Crystal record: Sc4Ni6Sn3Ge (Pm)

Sc4Ni6Sn3Ge was modelled from Sc2Ni3Sn2 (R3m; itself a constructed crystal) by replacing 25% of the Sn by Ge in an ordered pattern.

Method
r2SCAN: meta-GGA DFT (VASP), gave the structure
PBEsol: plane-wave DFT (VASP), relaxed for itself
MACE-MPA-0: machine-learned potential, relaxed for itself

Computing times, on virtual CPUs of a shared Intel Xeon server
Method | k-points | One run
r2SCAN (VASP) | 7×4×4 | 3.6 min on 16 CPUs
PBEsol (VASP) | 7×4×4 | 2.5 min on 8 CPUs
MACE-MPA-0 | n/a | under 1 s on 1 CPU
One run is the wall time to compute the 14-atom cell from scratch, at fixed geometry with those k-points, plus any analysis of its bands, orbitals and charges, which differs between methods.

The properties listed below are for a state with no moment on Ni. The density of states is a broadened average over interpolated bands, and can be 20% or more from the value at the Fermi level itself.

Structure
The crystal is monoclinic (Pm). Its primitive cell in extended XYZ format, in Å:
14
Lattice="-4.295 0 0 0 -2.5127 7.0926 0 7.483 -0.0195" pbc="T T T"
Sc 0 7.428 0.007
Sc -2.147 3.804 0.006
Sc -2.147 -1.273 3.701
Sc 0 2.481 3.674
Ni 0 4.966 4.403
Ni -2.147 1.216 4.474
Ni -2.147 6.186 1.071
Ni 0 2.615 1.032
Ni 0 -0.119 2.693
Ni -2.147 3.82 2.601
Ge 0 4.984 1.865
Sn -2.147 1.252 1.811
Sn 0 -0.027 5.438
Sn -2.147 3.724 5.386

Stability
At 0 K, MACE-MPA-0 finds no imaginary vibration in a supercell of 28 atoms. Its r2SCAN energy of mixing from Sc2Ni3Sn2 and Sc2Ni3Ge2 in the R3m structure is +9 meV/atom.

Properties
Property | Method and value
Formation energy (eV/atom) | r2SCAN gives −0.620, PBEsol gives −0.655, MACE-MPA-0 gives −0.611
Volume per atom (Å³) | r2SCAN gives 16.27, PBEsol gives 15.92, MACE-MPA-0 gives 16.56
Bulk modulus (GPa) | MACE-MPA-0 gives 117
Density of states within 0.4 eV of E_F (states/eV per atom) | r2SCAN gives 0.64, PBEsol gives 0.65

It has no band gap in r2SCAN, and the states at the Fermi level are mainly Ni d.